Relaxed structures from a DFT study of an adatom of Pt on free-standing monolayer 1T-HfS2

They can include metastable forms and reference structures, such as a clean host or a free molecule. Learned potentials proposed many of the starting structures, and made any amorphous part.

A slab (Hf36PtS72, charge +2), relaxed in r2SCAN+rVV10:
109
Lattice="21.7999 0 0 -10.8999 18.8793 0 0 0 19" pbc="T T F"
S 1.813 1.042 7.623
S 5.516 1.104 7.708
S 19.914 1.104 7.716
S -0.053 4.221 7.723
S 3.682 4.222 7.719
S 9.102 1.083 7.842
S 16.331 1.082 7.848
S 7.307 4.223 7.834
S 18.122 4.223 7.838
S -1.859 7.351 7.83
S 1.814 7.361 7.768
S 5.489 7.351 7.827
S -0.014 10.493 7.807
S 3.644 10.494 7.807
S -1.833 13.631 7.813
S 1.816 13.641 7.807
S 5.463 13.633 7.816
S -3.643 16.782 7.804
S 0 16.799 7.817
S 3.633 16.8 7.82
S 7.274 16.784 7.81
S 12.716 1.08 7.864
S 10.903 4.209 7.911
S 14.529 4.209 7.913
S 9.101 7.333 7.906
S 12.716 7.332 7.941
S 16.331 7.333 7.908
S -3.664 10.48 7.858
S 7.294 10.481 7.858
S 10.907 10.457 7.912
S 14.524 10.457 7.912
S -5.479 13.621 7.853
S 9.109 13.623 7.856
S 12.715 13.566 7.893
S -7.35 16.753 7.862
S 10.981 16.754 7.866
Hf 3.756 0.055 8.991
Hf 21.679 0.057 8.996
Hf 1.816 3.179 9.005
Hf 5.52 3.218 9.167
Hf 19.907 3.219 9.17
Hf 0.007 6.325 9.206
Hf 3.623 6.325 9.203
Hf 1.815 9.458 9.229
Hf 0.002 12.59 9.244
Hf 3.628 12.59 9.245
Hf -1.806 15.723 9.232
Hf 1.815 15.727 9.245
Hf 5.436 15.723 9.237
Hf -3.578 18.874 9.241
Hf 9.114 3.15 9.341
Hf 16.316 3.149 9.346
Hf 12.715 3.152 9.345
Hf -3.643 6.334 9.329
Hf 7.273 6.332 9.325
Hf -5.448 9.435 9.34
Hf 9.079 9.434 9.34
Hf -1.81 9.452 9.26
Hf 5.441 9.451 9.26
Hf 10.879 12.535 9.338
Hf 14.551 12.536 9.338
Hf -3.625 12.579 9.269
Hf 7.255 12.579 9.271
Hf 12.713 15.594 9.302
Hf -5.421 15.718 9.257
Hf 9.051 15.719 9.263
Hf 0.015 18.874 9.273
Hf 3.617 18.875 9.276
Hf 7.211 18.873 9.25
Hf 10.902 6.294 9.381
Hf 14.528 6.294 9.382
Hf 12.716 9.418 9.384
S 0.107 2.101 10.635
S 3.528 2.101 10.629
S 1.816 5.197 10.574
S -5.507 17.898 10.598
S 9.14 17.897 10.605
S 7.2 2.098 10.674
S 18.231 2.1 10.68
S -1.772 5.21 10.673
S 5.403 5.209 10.669
S 0.015 8.378 10.671
S 3.616 8.378 10.67
S -1.806 11.546 10.698
S 1.815 11.537 10.677
S 5.437 11.546 10.698
S -7.218 14.673 10.74
S -3.632 14.705 10.694
S -0.005 14.689 10.68
S 3.635 14.688 10.682
S 7.263 14.704 10.698
S 10.851 14.671 10.742
S -1.834 17.827 10.69
S 1.814 17.818 10.707
S 5.464 17.826 10.696
S 10.889 2.073 10.758
S 14.54 2.073 10.761
S 9.052 5.234 10.775
S 12.715 5.226 10.805
S 16.378 5.235 10.778
S -3.599 8.397 10.753
S 7.229 8.396 10.752
S 10.88 8.39 10.804
S 14.55 8.391 10.805
S -5.42 11.543 10.759
S 9.051 11.542 10.76
S 12.715 11.538 10.784
Pt 1.82 0.43 10.967
S -9.083 17.216 11.377

A slab (Hf36PtS72, charge +2), relaxed in r2SCAN+rVV10:
109
Lattice="21.7999 0 0 -10.8999 18.8793 0 0 0 19" pbc="T T F"
S 10.904 16.516 7.604
S 1.86 1.185 7.88
S 19.941 1.184 7.878
S 9.083 13.512 7.875
S 12.725 13.519 7.893
S 5.454 13.623 7.941
S -7.288 16.806 7.947
S 7.279 16.803 7.916
S 5.47 1.107 8.016
S 16.327 1.109 8.008
S -1.827 7.343 8.025
S 1.822 7.346 8.008
S 5.474 7.327 8.034
S 7.277 10.44 7.986
S 10.907 10.4 7.993
S 14.53 10.443 8.011
S -3.648 10.481 8.004
S -0.006 10.496 7.984
S 3.643 10.481 7.98
S -5.46 13.627 7.97
S -1.825 13.652 7.978
S 1.813 13.651 7.966
S -3.64 16.815 7.996
S -0.007 16.813 8.008
S 3.629 16.816 7.977
S 9.077 1.067 8.063
S 12.717 1.069 8.059
S -0.003 4.177 8.085
S 3.623 4.209 8.083
S 7.259 4.186 8.09
S 10.902 4.18 8.096
S 14.546 4.188 8.099
S 18.189 4.204 8.102
S 9.09 7.295 8.065
S 12.722 7.296 8.076
S 16.336 7.325 8.06
Hf 10.9 18.695 8.648
Hf 9.077 15.587 9.216
Hf 12.711 15.586 9.243
Hf 3.677 0.036 9.334
Hf 18.122 0.026 9.318
Hf 5.448 9.438 9.441
Hf -1.815 9.466 9.436
Hf 1.817 9.469 9.421
Hf 7.245 12.535 9.384
Hf 10.898 12.496 9.38
Hf 14.553 12.535 9.414
Hf -3.627 12.589 9.41
Hf -0.001 12.598 9.406
Hf 3.626 12.588 9.386
Hf -5.442 15.722 9.385
Hf -1.816 15.732 9.425
Hf 1.812 15.732 9.412
Hf 5.436 15.718 9.357
Hf 7.281 -0.001 9.481
Hf 10.9 0 9.485
Hf 9.089 3.146 9.534
Hf 12.714 3.145 9.535
Hf -1.829 3.218 9.537
Hf 1.839 3.231 9.518
Hf 5.472 3.175 9.54
Hf 16.333 3.168 9.546
Hf -3.643 6.333 9.492
Hf 3.648 6.341 9.467
Hf 7.276 6.295 9.522
Hf 10.901 6.278 9.533
Hf 14.527 6.291 9.539
Hf 0.005 6.353 9.451
Hf -5.446 9.436 9.47
Hf 9.083 9.404 9.464
Hf 12.719 9.404 9.479
Hf 3.619 18.876 9.467
S -9.255 17.808 10.63
S 9.23 17.777 10.62
S 10.89 14.673 10.716
S 9.081 11.545 10.844
S 1.822 11.566 10.845
S 5.45 11.561 10.846
S -7.334 14.701 10.78
S -3.663 14.697 10.846
S 3.663 14.694 10.824
S 7.324 14.696 10.752
S -5.53 17.827 10.833
S 5.526 17.815 10.814
S 3.581 2.035 10.887
S 18.217 2.018 10.887
S 14.553 2.065 10.948
S -1.81 5.305 10.932
S 1.832 5.323 10.915
S 5.429 5.261 10.946
S -3.618 8.425 10.909
S 0.006 8.43 10.88
S 3.626 8.431 10.886
S 7.254 8.41 10.914
S 10.896 8.396 10.93
S 14.543 8.406 10.933
S 12.708 11.545 10.858
S -5.45 11.56 10.873
S -1.816 11.566 10.858
S 0.002 14.691 10.853
S -1.833 17.812 10.901
S 1.834 17.809 10.892
S 7.246 2.075 10.951
S 10.9 2.073 10.955
S 9.076 5.238 10.966
S 12.722 5.234 10.972
S 16.374 5.25 10.961
Pt -0.029 0.483 11.148
S 0.033 2.667 11.396

A slab (Hf36PtS72, charge +2), relaxed in r2SCAN+rVV10:
109
Lattice="21.7999 0 0 -10.8999 18.8793 0 0 0 19" pbc="T T F"
S 1.585 1.184 7.603
S 5.585 1.023 7.882
S 19.878 1.104 7.889
S 3.646 4.179 7.923
S -0.105 4.262 7.877
S 1.806 7.348 7.946
S -7.171 16.683 7.88
S 10.93 16.79 7.943
S 16.311 1.078 8.006
S 7.327 4.189 8.013
S 18.087 4.238 7.991
S 5.48 7.332 7.983
S -1.863 7.361 7.987
S -3.657 10.48 8.033
S -0.011 10.487 7.982
S 3.649 10.486 7.969
S 7.295 10.481 8.009
S -1.815 13.632 8.008
S 1.826 13.639 7.984
S 5.467 13.636 7.977
S 9.114 13.628 7.993
S 12.755 13.593 8.012
S 0.005 16.795 8.024
S 3.633 16.802 8
S 7.263 16.797 7.965
S 9.08 1.031 8.102
S 12.706 1.073 8.057
S 10.885 4.192 8.098
S 14.49 4.218 8.071
S 9.098 7.335 8.06
S 12.7 7.352 8.092
S 16.306 7.364 8.061
S 10.917 10.488 8.06
S 14.528 10.504 8.086
S -5.433 13.642 8.082
S -3.649 16.798 8.084
Hf 3.471 0.098 8.652
Hf 21.675 0.082 9.238
Hf 1.691 3.229 9.222
Hf 5.492 3.176 9.326
Hf 12.724 15.681 9.33
Hf 18.112 0.013 9.408
Hf 19.903 3.199 9.376
Hf -0.036 6.342 9.387
Hf 3.626 6.315 9.364
Hf -1.818 9.447 9.441
Hf 1.823 9.448 9.391
Hf 5.452 9.447 9.416
Hf 0.025 12.574 9.421
Hf 3.644 12.585 9.409
Hf 7.267 12.59 9.423
Hf 1.839 15.722 9.432
Hf 5.45 15.73 9.406
Hf 9.069 15.736 9.382
Hf 14.527 0.003 9.465
Hf 9.108 3.155 9.549
Hf 12.716 3.158 9.536
Hf 16.316 3.167 9.476
Hf 7.269 6.311 9.471
Hf 10.898 6.301 9.534
Hf 14.518 6.304 9.527
Hf 18.135 6.317 9.464
Hf 9.083 9.444 9.485
Hf 12.712 9.439 9.53
Hf 16.345 9.436 9.518
Hf -3.6 12.555 9.466
Hf 10.891 12.58 9.477
Hf 14.545 12.557 9.538
Hf -5.389 15.675 9.516
Hf -1.766 15.702 9.451
Hf -3.562 18.859 9.532
Hf 0.04 18.871 9.493
S 3.511 1.997 10.621
S -9.022 17.996 10.627
S -0.007 2.113 10.716
S -1.811 5.245 10.844
S 1.796 5.193 10.758
S 5.399 5.19 10.821
S 0.017 8.383 10.848
S 3.626 8.365 10.83
S 1.837 11.524 10.847
S 7.292 14.708 10.843
S 10.936 14.76 10.83
S 9.13 17.883 10.775
S 7.173 2.096 10.889
S 14.541 2.086 10.929
S 18.177 2.105 10.854
S 16.355 5.249 10.926
S -3.613 8.396 10.912
S 7.24 8.391 10.895
S -1.78 11.528 10.886
S 5.456 11.537 10.854
S -5.427 11.551 10.943
S 9.076 11.565 10.899
S 12.706 11.571 10.948
S -3.575 14.637 10.914
S 0.03 14.665 10.879
S 3.657 14.675 10.856
S -7.296 14.763 10.884
S -1.769 17.799 10.931
S 1.84 17.805 10.907
S 5.469 17.824 10.868
S 10.894 2.079 10.96
S 9.046 5.248 10.951
S 12.706 5.25 10.969
S 10.88 8.408 10.953
S 14.531 8.404 10.962
Pt -6.837 18.661 11.15
S -4.972 17.523 11.397

A slab (Hf36PtS72, charge +2, net moment 2 μB), relaxed in r2SCAN+rVV10:
109
Lattice="21.7999 0 0 -10.8999 18.8793 0 0 0 19" pbc="T T F"
S 1.868 1.079 7.61
S 19.933 1.079 7.61
S 10.901 16.724 7.61
S 5.489 1.083 7.702
S 9.091 1.07 7.738
S 12.71 1.07 7.738
S 16.312 1.083 7.702
S 0.001 4.176 7.699
S 3.682 4.212 7.701
S 18.119 4.213 7.701
S -1.829 7.336 7.697
S 1.831 7.336 7.697
S 5.472 7.338 7.737
S 16.329 7.338 7.738
S -3.648 10.481 7.704
S 0.001 10.485 7.685
S 3.649 10.48 7.704
S 7.282 10.472 7.738
S 14.52 10.472 7.738
S -5.461 13.627 7.698
S -1.819 13.637 7.686
S 1.82 13.638 7.685
S 5.463 13.627 7.697
S 9.094 13.585 7.702
S 12.708 13.585 7.702
S -7.284 16.792 7.7
S -3.632 16.797 7.698
S 0.001 16.799 7.704
S 3.633 16.797 7.697
S 7.285 16.792 7.7
S 7.282 4.204 7.761
S 10.901 4.205 7.773
S 14.519 4.204 7.76
S 9.092 7.338 7.772
S 12.709 7.338 7.772
S 10.901 10.472 7.761
Hf 0.001 0.001 8.74
Hf 3.726 0.028 9.077
Hf 18.075 0.029 9.077
Hf 1.888 3.213 9.077
Hf 19.913 3.212 9.077
Hf 0.001 6.322 9.116
Hf -1.813 9.451 9.124
Hf 1.815 9.451 9.123
Hf -3.622 12.583 9.124
Hf 0 12.587 9.119
Hf 3.623 12.583 9.123
Hf 9.062 15.64 9.077
Hf 12.739 15.639 9.077
Hf -5.425 15.719 9.116
Hf -1.808 15.726 9.124
Hf 1.809 15.726 9.123
Hf 5.426 15.72 9.116
Hf 10.901 0 9.166
Hf 5.493 3.172 9.199
Hf 9.097 3.155 9.209
Hf 12.704 3.155 9.209
Hf 16.308 3.172 9.199
Hf -3.648 6.328 9.159
Hf 3.65 6.329 9.159
Hf 7.28 6.301 9.209
Hf 10.901 6.294 9.224
Hf 14.521 6.301 9.208
Hf -5.449 9.441 9.166
Hf 5.45 9.441 9.165
Hf 9.084 9.425 9.208
Hf 12.717 9.425 9.208
Hf 10.9 12.537 9.199
Hf -7.244 12.556 9.159
Hf 7.245 12.556 9.159
Hf -3.595 18.876 9.159
Hf 3.596 18.876 9.159
S 3.602 2.08 10.551
S 7.262 2.082 10.622
S 10.901 2.08 10.632
S 14.539 2.082 10.622
S 18.199 2.08 10.55
S 0.001 2.166 10.572
S -1.809 5.231 10.558
S 1.811 5.231 10.558
S 5.434 5.249 10.622
S 16.367 5.248 10.622
S -3.617 8.398 10.591
S 0.001 8.386 10.562
S 3.618 8.398 10.591
S 7.252 8.4 10.632
S 14.549 8.4 10.632
S -5.435 11.548 10.591
S -1.812 11.54 10.562
S 1.814 11.54 10.561
S 5.436 11.548 10.591
S 9.072 11.55 10.622
S 12.729 11.55 10.622
S -7.275 14.697 10.559
S -3.637 14.687 10.562
S 0.001 14.68 10.562
S 3.638 14.687 10.562
S 7.276 14.697 10.558
S 10.901 14.721 10.551
S -9.024 17.797 10.572
S -5.465 17.832 10.558
S -1.818 17.813 10.591
S 1.819 17.814 10.591
S 5.466 17.832 10.558
S 9.025 17.797 10.573
S 9.079 5.242 10.651
S 12.722 5.242 10.651
S 10.901 8.397 10.651
Pt 0.001 0.001 11.39

A slab (Hf36PtS72), relaxed in r2SCAN+rVV10:
109
Lattice="21.7999 0 0 -10.8999 18.8793 0 0 0 19" pbc="T T F"
S 7.259 4.186 7.739
S 10.908 4.187 7.739
S 5.438 7.341 7.739
S 9.084 7.343 7.723
S 12.729 7.341 7.74
S 7.263 10.501 7.738
S 10.905 10.501 7.739
S 5.43 1.035 7.785
S 9.083 1.035 7.757
S 12.736 1.035 7.784
S 3.613 4.185 7.781
S 14.553 4.186 7.78
S -1.816 7.327 7.818
S 1.795 7.333 7.784
S 16.372 7.333 7.785
S -3.626 10.488 7.78
S -0.008 10.488 7.78
S 3.621 10.497 7.757
S 14.546 10.497 7.758
S -5.448 13.644 7.78
S -1.817 13.636 7.777
S 1.814 13.644 7.78
S 5.447 13.66 7.784
S 9.084 13.659 7.779
S 12.72 13.66 7.784
S -7.28 16.791 7.819
S -3.639 16.777 7.78
S 0.006 16.777 7.78
S 3.647 16.791 7.818
S 1.776 1.03 7.868
S 16.391 1.03 7.865
S 19.985 1.049 7.896
S -0.037 4.171 7.866
S 18.205 4.171 7.865
S 7.269 16.827 7.864
S 10.898 16.829 7.866
Hf 7.268 0 9.207
Hf 10.899 0.001 9.207
Hf 5.455 3.145 9.203
Hf 9.084 3.149 9.172
Hf 12.713 3.146 9.203
Hf 1.826 3.153 9.238
Hf 16.342 3.152 9.236
Hf 3.634 6.299 9.203
Hf 7.268 6.294 9.161
Hf 10.9 6.294 9.162
Hf 14.533 6.298 9.203
Hf -5.45 9.442 9.207
Hf -1.817 9.439 9.228
Hf 1.817 9.443 9.206
Hf 5.451 9.439 9.171
Hf 9.084 9.44 9.161
Hf 12.716 9.439 9.172
Hf -7.265 12.587 9.207
Hf -3.632 12.588 9.215
Hf -0.001 12.588 9.215
Hf 3.632 12.587 9.206
Hf 7.262 12.583 9.202
Hf 10.905 12.583 9.204
Hf -5.452 15.735 9.229
Hf -1.817 15.733 9.215
Hf 1.818 15.735 9.228
Hf 9.083 15.72 9.234
Hf 3.638 0.006 9.264
Hf 14.53 0.006 9.262
Hf 0.006 6.296 9.262
Hf 18.161 6.295 9.262
Hf 5.452 15.729 9.262
Hf 12.715 15.728 9.262
Hf 0.001 0 9.376
Hf 18.169 0.001 9.371
Hf -1.815 3.147 9.373
S 7.281 2.106 10.629
S 10.886 2.107 10.629
S 5.467 5.255 10.622
S 9.083 5.251 10.601
S 12.7 5.255 10.622
S 3.648 8.401 10.629
S 7.272 8.389 10.6
S 10.895 8.389 10.601
S 14.52 8.4 10.629
S -5.452 11.537 10.647
S 1.819 11.537 10.646
S 5.45 11.522 10.628
S 9.083 11.519 10.621
S 12.717 11.522 10.629
S -1.816 17.834 10.646
S 3.676 2.113 10.674
S 14.492 2.113 10.672
S -1.816 5.278 10.737
S 1.85 5.276 10.673
S 16.317 5.274 10.672
S -3.641 8.41 10.67
S 0.009 8.41 10.669
S -1.816 11.544 10.656
S 7.258 14.642 10.671
S 10.908 14.642 10.672
S -7.255 14.668 10.67
S -3.628 14.682 10.656
S -0.005 14.682 10.656
S 3.622 14.668 10.669
S -9.053 17.814 10.739
S -5.429 17.83 10.67
S 1.797 17.83 10.67
S 5.422 17.815 10.736
S 0.164 2.195 10.837
S 18.005 2.191 10.833
S 9.08 17.642 10.834
Pt 19.989 1.049 11.277

A slab (Hf36PtS72), relaxed in r2SCAN+rVV10:
109
Lattice="21.7999 0 0 -10.8999 18.8793 0 0 0 19" pbc="T T F"
S 12.695 1.052 7.682
S 16.326 1.059 7.676
S 19.889 1.134 7.66
S 10.872 4.208 7.71
S 14.514 4.214 7.676
S 18.158 4.218 7.694
S -1.787 7.334 7.734
S 12.698 7.369 7.719
S 16.346 7.356 7.696
S -3.623 10.497 7.725
S 0.024 10.477 7.734
S -1.813 13.64 7.737
S 1.829 13.623 7.718
S 5.47 13.623 7.74
S -0.014 16.775 7.714
S 3.635 16.772 7.693
S 9.05 1.046 7.75
S 0.065 4.153 7.847
S 7.238 4.194 7.779
S 1.838 7.316 7.792
S 5.429 7.329 7.792
S 9.063 7.361 7.753
S 3.641 10.474 7.756
S 7.269 10.5 7.771
S 10.897 10.533 7.791
S 14.528 10.504 7.753
S -5.456 13.669 7.806
S 9.119 13.667 7.824
S -3.668 16.781 7.806
S 7.302 16.766 7.751
S 1.9 1.037 7.912
S 3.584 4.148 7.896
S 12.739 13.686 7.914
S 5.341 0.984 7.967
S -7.32 16.848 8.041
S 11.022 16.764 7.951
Hf 21.641 0.078 8.996
Hf 10.882 0.001 9.146
Hf 14.5 0.006 9.108
Hf 18.095 0.012 9.148
Hf 12.698 3.155 9.115
Hf 16.314 3.16 9.121
Hf -3.648 6.328 9.138
Hf 14.52 6.3 9.129
Hf 1.815 15.731 9.139
Hf 5.441 15.733 9.143
Hf 7.25 0.013 9.247
Hf 5.456 3.13 9.248
Hf 9.079 3.147 9.182
Hf 19.923 3.226 9.158
Hf 0.018 6.284 9.21
Hf 7.258 6.291 9.212
Hf 10.89 6.298 9.158
Hf -5.445 9.443 9.153
Hf -1.801 9.438 9.154
Hf 1.826 9.431 9.203
Hf 5.448 9.433 9.209
Hf 9.081 9.44 9.203
Hf 12.715 9.438 9.194
Hf -7.24 12.559 9.242
Hf -3.614 12.582 9.178
Hf 0.008 12.584 9.159
Hf 3.636 12.582 9.174
Hf 7.27 12.588 9.208
Hf -1.805 15.739 9.189
Hf 3.636 6.265 9.272
Hf 10.902 12.581 9.288
Hf -5.412 15.73 9.304
Hf 9.072 15.744 9.29
Hf 1.816 3.064 9.437
Hf -9.015 15.671 9.489
Hf -7.331 18.832 9.656
S 10.922 2.099 10.583
S 14.516 2.102 10.551
S 18.106 2.12 10.57
S 9.103 5.248 10.618
S 12.721 5.24 10.57
S -1.866 5.275 10.613
S 16.333 5.25 10.561
S -3.63 8.391 10.589
S -0.01 8.403 10.627
S 7.272 8.399 10.644
S 10.904 8.379 10.621
S 14.546 8.376 10.593
S -5.401 11.494 10.632
S -1.795 11.528 10.603
S 1.821 11.548 10.614
S 5.445 11.551 10.632
S 0.027 14.679 10.598
S 3.631 14.697 10.588
S 7.225 14.701 10.65
S -1.76 17.822 10.628
S 1.825 17.834 10.567
S 5.414 17.845 10.573
S 9.028 17.911 10.594
S 7.32 2.113 10.672
S 1.798 5.284 10.725
S 5.48 5.269 10.686
S 3.636 8.414 10.661
S 9.062 11.527 10.671
S 12.733 11.5 10.677
S -3.568 14.648 10.663
S -0.176 2.242 10.778
S -7.149 14.558 10.776
S 10.84 14.663 10.768
S -5.291 17.79 10.799
S 3.741 2.21 10.863
Pt 1.196 0.406 11.132
S -8.554 17.37 11.34

A slab (Hf36PtS72), relaxed in r2SCAN+rVV10:
109
Lattice="21.7999 0 0 -10.8999 18.8793 0 0 0 19" pbc="T T F"
S 9.072 7.31 7.723
S 12.721 7.309 7.717
S -3.62 10.477 7.723
S -0.005 10.488 7.744
S 3.623 10.491 7.732
S 7.259 10.475 7.702
S 10.896 10.46 7.686
S 14.543 10.465 7.692
S -5.441 13.637 7.702
S -1.81 13.647 7.727
S 9.069 13.609 7.702
S 12.721 13.604 7.686
S 1.816 13.658 7.744
S 5.444 13.661 7.744
S 10.875 16.653 7.666
S -3.632 16.8 7.746
S 9.074 1.04 7.776
S 12.74 1.032 7.799
S 5.407 1.06 7.826
S 7.233 4.167 7.792
S 10.896 4.164 7.757
S 14.548 4.168 7.783
S -1.798 7.311 7.809
S 1.792 7.318 7.807
S 5.442 7.327 7.754
S 16.369 7.313 7.756
S -7.27 16.815 7.756
S 0.01 16.791 7.765
S 3.647 16.808 7.802
S 16.419 1.022 7.905
S 19.949 1.122 7.915
S 3.582 4.185 7.911
S 7.271 16.857 7.856
S 1.771 1.156 7.95
S -0.031 4.112 8.039
S 18.276 4.131 7.967
Hf 10.914 18.699 8.999
Hf 9.086 9.419 9.137
Hf 12.721 9.415 9.124
Hf 7.244 12.549 9.148
Hf 10.908 12.543 9.132
Hf 14.547 12.549 9.119
Hf -3.629 12.582 9.148
Hf -5.445 15.721 9.149
Hf 9.086 3.14 9.206
Hf 12.724 3.136 9.219
Hf 16.363 3.155 9.248
Hf 3.645 6.329 9.241
Hf 7.271 6.288 9.196
Hf 10.903 6.278 9.161
Hf 14.538 6.284 9.188
Hf -5.44 9.419 9.154
Hf -1.827 9.442 9.196
Hf 5.445 9.438 9.158
Hf 1.81 9.455 9.182
Hf 0 12.591 9.17
Hf 3.627 12.597 9.163
Hf 9.043 15.632 9.161
Hf -1.814 15.733 9.183
Hf 1.821 15.743 9.214
Hf 5.45 15.748 9.22
Hf 12.742 15.66 9.156
Hf -3.634 18.877 9.212
Hf 0.01 18.877 9.216
Hf 14.561 0.014 9.28
Hf 5.456 3.146 9.29
Hf -0.017 6.321 9.303
Hf 18.166 6.267 9.251
Hf -7.269 18.86 9.293
Hf 18.245 0.034 9.454
Hf 1.84 3.235 9.481
Hf -1.743 3.106 9.655
S 10.891 2.095 10.649
S 9.092 5.25 10.624
S 12.705 5.256 10.623
S -3.652 8.439 10.635
S 3.648 8.448 10.635
S 7.274 8.404 10.597
S 10.902 8.391 10.577
S 14.523 8.404 10.591
S -5.455 11.539 10.576
S 5.45 11.534 10.597
S 9.087 11.514 10.57
S 12.723 11.515 10.562
S -1.824 11.558 10.607
S 1.816 11.555 10.612
S -7.26 14.643 10.581
S 7.267 14.621 10.621
S 10.913 14.617 10.578
S -3.643 14.672 10.596
S -0.01 14.678 10.624
S 3.63 14.665 10.638
S -9.126 17.742 10.598
S -1.825 17.816 10.638
S 7.287 2.081 10.674
S 14.498 2.109 10.692
S 5.475 5.274 10.677
S 16.312 5.278 10.676
S 0.001 8.459 10.667
S -5.443 17.784 10.654
S 1.797 17.818 10.67
S 5.425 17.79 10.736
S 3.681 2.055 10.768
S -1.857 5.396 10.799
S 1.87 5.402 10.774
S 9.046 17.595 10.788
S 18.016 2.137 10.868
Pt 20.842 0.822 11.137
S 0.133 2.776 11.334

A slab (Hf36PtS72, charge +1, net moment 1 μB), relaxed in r2SCAN+rVV10:
109
Lattice="21.7999 0 0 -10.8999 18.8793 0 0 0 19" pbc="T T F"
S 5.417 1.036 7.849
S 9.066 1.045 7.811
S 12.716 1.044 7.795
S 16.367 1.045 7.812
S 20.014 1.04 7.849
S 0.028 4.179 7.831
S 3.602 4.18 7.831
S 7.258 4.189 7.788
S 10.891 4.182 7.786
S 14.54 4.182 7.786
S 18.172 4.191 7.79
S -1.809 7.335 7.785
S 1.816 7.334 7.8
S 5.441 7.335 7.786
S 9.078 7.332 7.769
S 12.715 7.329 7.766
S 16.353 7.333 7.769
S -3.629 10.491 7.766
S 0.004 10.491 7.776
S 3.629 10.491 7.776
S 7.262 10.491 7.767
S 10.898 10.487 7.759
S 14.534 10.486 7.759
S -1.817 13.646 7.781
S 1.817 13.643 7.78
S 5.45 13.646 7.782
S 12.717 13.632 7.773
S -5.452 13.65 7.784
S 9.085 13.651 7.786
S -7.279 16.813 7.845
S -3.647 16.793 7.817
S -0.005 16.785 7.794
S 3.639 16.785 7.794
S 7.28 16.793 7.818
S 10.913 16.811 7.846
S 1.816 1.043 7.856
Hf 9.098 3.144 9.247
Hf 12.716 3.147 9.223
Hf 16.335 3.146 9.246
Hf 5.482 3.178 9.207
Hf 19.949 3.177 9.212
Hf -3.637 6.313 9.227
Hf -0.005 6.31 9.242
Hf 3.634 6.307 9.242
Hf 7.268 6.314 9.227
Hf 10.901 6.294 9.212
Hf 14.531 6.295 9.211
Hf -5.45 9.437 9.193
Hf -1.814 9.448 9.206
Hf 1.816 9.447 9.219
Hf 5.445 9.447 9.207
Hf 9.082 9.436 9.195
Hf 12.717 9.431 9.195
Hf -7.255 12.563 9.214
Hf -3.626 12.581 9.206
Hf 0.002 12.589 9.213
Hf 3.631 12.589 9.215
Hf 7.259 12.582 9.207
Hf 10.889 12.563 9.215
Hf -1.814 15.73 9.231
Hf 1.817 15.73 9.225
Hf 5.447 15.73 9.232
Hf 12.717 15.665 9.213
Hf 0.003 18.873 9.232
Hf 3.63 18.874 9.232
Hf 1.813 3.162 9.299
Hf -5.44 15.714 9.252
Hf 9.073 15.715 9.255
Hf -7.248 18.865 9.293
Hf -3.623 18.877 9.266
Hf 7.255 18.876 9.269
Hf 10.881 18.867 9.286
S 12.716 5.247 10.65
S -3.637 8.404 10.646
S 7.269 8.403 10.647
S 10.899 8.392 10.636
S 14.533 8.393 10.636
S -5.446 11.526 10.642
S -1.818 11.538 10.647
S 5.451 11.538 10.648
S 9.079 11.527 10.643
S 12.716 11.522 10.637
S 7.262 2.112 10.68
S 10.903 2.097 10.671
S 14.529 2.098 10.671
S 18.169 2.112 10.682
S -1.833 5.265 10.665
S 1.815 5.261 10.703
S 5.463 5.26 10.665
S 9.084 5.252 10.656
S 16.347 5.253 10.657
S -0.004 8.405 10.661
S 3.636 8.404 10.661
S 1.816 11.542 10.653
S -7.261 14.645 10.664
S 10.897 14.649 10.667
S -3.629 14.67 10.669
S 0.001 14.68 10.661
S 3.632 14.681 10.661
S 7.262 14.67 10.671
S -5.452 17.819 10.715
S -1.812 17.825 10.682
S 1.816 17.828 10.668
S 5.443 17.826 10.683
S 9.084 17.821 10.713
S -0.108 2.2 10.81
S 3.733 2.195 10.803
S -9.084 17.598 10.873
Pt 1.81 0.958 11.241
